Relaxed surfaces of GaVO4 (P3121)

Miller indices refer to the conventional cell with roughly a = 5.2 Å, c = 11.7 Å. A slab's termination, or an adsorbate's site, needn't be the most stable one. Unless it was free, the lattice is the bulk crystal's, which may come from another functional.

A (01-12) slab with NH3 added as an adsorbate (Ga18H3NO72V18), relaxed in r2SCAN with the first 32 atoms held:
112
Lattice="10.5218 0 0 0 14.7638 0 0 0 25.9504" pbc="T T F"
O 0.566 7.59 7.067
O 5.828 7.59 7.067
O 2.606 0.317 7.262
O 7.866 0.318 7.263
O 3.414 2.992 7.804
O 8.676 2.99 7.804
O 0.764 10.407 7.798
O 6.024 10.408 7.798
O 2.965 5.987 8.033
O 8.226 5.985 8.032
O 2.765 12.35 8.12
O 8.025 12.351 8.12
V 1.323 6.499 8.178
V 6.584 6.499 8.178
Ga 3.747 13.888 8.242
Ga 9.008 13.887 8.245
O 0.397 5.081 8.31
O 5.658 5.082 8.31
O 0.142 13.132 8.32
O 5.402 13.134 8.322
V 2.781 1.541 8.468
V 8.042 1.54 8.468
Ga 0.16 8.823 8.465
Ga 5.421 8.823 8.465
Ga 3.942 4.539 8.615
Ga 9.204 4.538 8.615
V 1.225 11.836 8.614
V 6.485 11.837 8.615
O 3.913 0.628 9.381
O 9.174 0.626 9.382
O 1.177 7.593 9.496
O 6.438 7.593 9.496
O 1.423 1.773 9.485
O 6.695 1.798 9.498
O 9.242 9.126 9.537
O 4.006 9.158 9.559
O 1.169 11.48 10.274
O 6.465 11.536 10.286
O 3.799 4.325 10.439
O 8.963 4.31 10.411
Ga 1.218 1.559 11.315
Ga 6.516 1.578 11.314
V 3.966 8.938 11.281
V 9.206 8.949 11.267
O 3.208 13.227 11.348
O 3.035 7.553 11.592
O 8.281 7.572 11.635
O 0.159 0.106 11.74
O 5.507 0.091 11.696
O 0.475 5.801 11.674
Ga 2.202 11.757 11.745
V 9.967 4.452 11.789
O 0.29 8.783 11.801
O 5.558 8.762 11.849
Ga 7.379 11.743 11.847
O 8.388 13.266 11.807
O 2.928 1.212 11.903
O 0.435 3.08 11.904
V 4.732 4.423 11.871
O 5.736 5.799 11.879
O 5.741 3.062 11.994
O 3.258 10.309 12.03
O 8.519 10.336 11.994
O 8.158 1.259 12.089
V 3.884 14.597 12.147
Ga 1.317 7.312 12.212
Ga 6.597 7.324 12.351
V 9.133 14.675 12.423
O 8.95 4.576 13.148
O 3.672 4.446 13.214
O 6.178 11.768 13.238
O 1.102 11.98 13.21
O 3.88 14.263 13.83
O 1.255 1.461 14.022
O 1.545 7.225 14.05
O 9.344 14.553 14.144
O 6.915 7.35 14.173
O 4.077 8.279 14.164
O 9.416 8.487 14.167
O 6.17 1.278 14.614
V 6.466 11.675 14.914
V 1.38 11.858 14.879
Ga 3.991 4.324 15.03
Ga 9.209 4.374 14.959
Ga 0.327 0.167 15.075
O 0.481 3.948 15.142
V 2.899 7.417 15.072
V 8.331 7.547 15.116
O 2.974 11.315 15.087
O 8.131 11.379 15.11
Ga 5.129 14.673 15.111
O 5.733 4.006 15.314
Ga 3.908 9.754 15.345
V 1.355 2.52 15.373
Ga 9.225 9.939 15.369
O 8.954 6.045 15.648
O 5.568 10.4 15.636
O 0.311 10.739 15.609
O 6.038 13.164 15.623
O 1.217 13.426 15.587
V 6.631 2.575 15.732
O 3.003 2.914 15.736
O 8.333 2.976 15.665
O 3.446 5.928 15.707
O 2.738 8.635 16.302
O 8.218 8.715 16.393
O 0.628 1.411 16.478
H 3.684 1.29 16.606
N 4.02 0.324 16.697
H 3.215 14.469 16.778
O 6.208 2.061 17.193
H 4.579 0.288 17.546
